Relaxed structures: InOBr on BiOBr

In the stack, the two sheets are strained by up to about 3% to share a cell.

The stack (Bi18Br36In18O36), relaxed in r2SCAN+rVV10:
108
Lattice="11.6631 0 0 4.0746 11.557 0 0 0 29.1144" pbc="T T F"
Br 3.92 1.926 6.98
Br 7.805 1.926 6.979
Br 11.694 1.926 6.98
Br 3.982 5.779 6.98
Br 7.869 5.778 6.981
Br 11.756 5.778 6.98
Br 4.044 9.631 6.98
Br 7.932 9.631 6.979
Br 11.818 9.63 6.98
Bi 1.944 0 8.585
Bi 5.831 0 8.584
Bi 9.719 0.001 8.585
Bi 2.007 3.852 8.584
Bi 5.893 3.853 8.585
Bi 9.781 3.852 8.585
Bi 5.956 7.705 8.585
Bi 9.845 7.704 8.585
Bi 13.731 7.704 8.584
O -0.001 0 9.84
O 3.889 0 9.843
O 7.774 0 9.844
O 3.949 3.852 9.842
O 7.838 3.851 9.844
O 11.725 3.852 9.843
O 4.013 7.705 9.843
O 7.901 7.706 9.843
O 11.789 7.704 9.843
O 1.974 1.928 9.856
O 5.862 1.928 9.857
O 9.75 1.926 9.856
O 2.037 5.778 9.856
O 5.926 5.778 9.857
O 9.812 5.779 9.857
O 5.987 9.631 9.855
O 9.876 9.63 9.857
O 13.763 9.63 9.856
Bi 3.92 1.926 11.115
Bi 7.806 1.927 11.116
Bi 11.694 1.928 11.113
Bi 3.981 5.778 11.115
Bi 7.869 5.778 11.117
Bi 11.756 5.778 11.116
Bi 4.043 9.63 11.112
Bi 7.932 9.629 11.114
Bi 11.818 9.631 11.115
Br 1.941 0.007 12.693
Br 5.831 0.003 12.723
Br 9.778 3.849 12.729
Br 2 3.854 12.718
Br 5.892 3.856 12.729
Br 5.966 7.709 12.716
Br 9.847 7.703 12.729
Br 13.74 7.697 12.711
Br 13.789 11.548 12.705
Br 10.263 0.82 16.233
Br 6.828 2.093 16.216
Br 3.393 3.377 16.223
Br 11.616 4.666 16.217
Br 8.176 5.948 16.211
Br 4.734 7.231 16.225
Br 12.963 8.525 16.229
Br 9.534 9.801 16.221
Br 6.104 11.078 16.242
In 0.31 0.17 18.179
In 8.538 1.455 18.176
In 5.105 2.737 18.173
In 1.668 4.023 18.174
In 9.897 5.307 18.171
In 6.461 6.59 18.171
In 3.026 7.874 18.175
In 11.254 9.159 18.175
In 7.822 10.442 18.177
O 4.424 0.813 18.833
O 0.99 2.097 18.833
O 9.218 3.382 18.832
O 5.781 4.665 18.832
O 2.346 5.949 18.832
O 10.574 7.232 18.833
O 7.141 8.515 18.833
O 3.705 9.8 18.833
O 11.934 11.086 18.833
O 10.256 0.812 19.489
O 6.82 2.098 19.485
O 3.385 3.381 19.488
O 11.614 4.665 19.486
O 8.179 5.948 19.485
O 4.744 7.233 19.488
O 12.972 8.516 19.489
O 9.538 9.801 19.488
O 6.102 11.085 19.492
In 6.142 0.171 20.146
In 2.707 1.454 20.146
In 10.936 2.737 20.145
In 7.499 4.023 20.145
In 4.066 5.307 20.144
In 12.293 6.59 20.147
In 8.857 7.873 20.146
In 5.422 9.159 20.146
In 13.651 10.443 20.145
Br 4.424 0.813 22.094
Br 0.989 2.097 22.094
Br 9.216 3.38 22.092
Br 5.782 4.664 22.093
Br 2.347 5.947 22.093
Br 10.575 7.232 22.094
Br 7.14 8.517 22.094
Br 3.705 9.801 22.094
Br 11.934 11.085 22.094
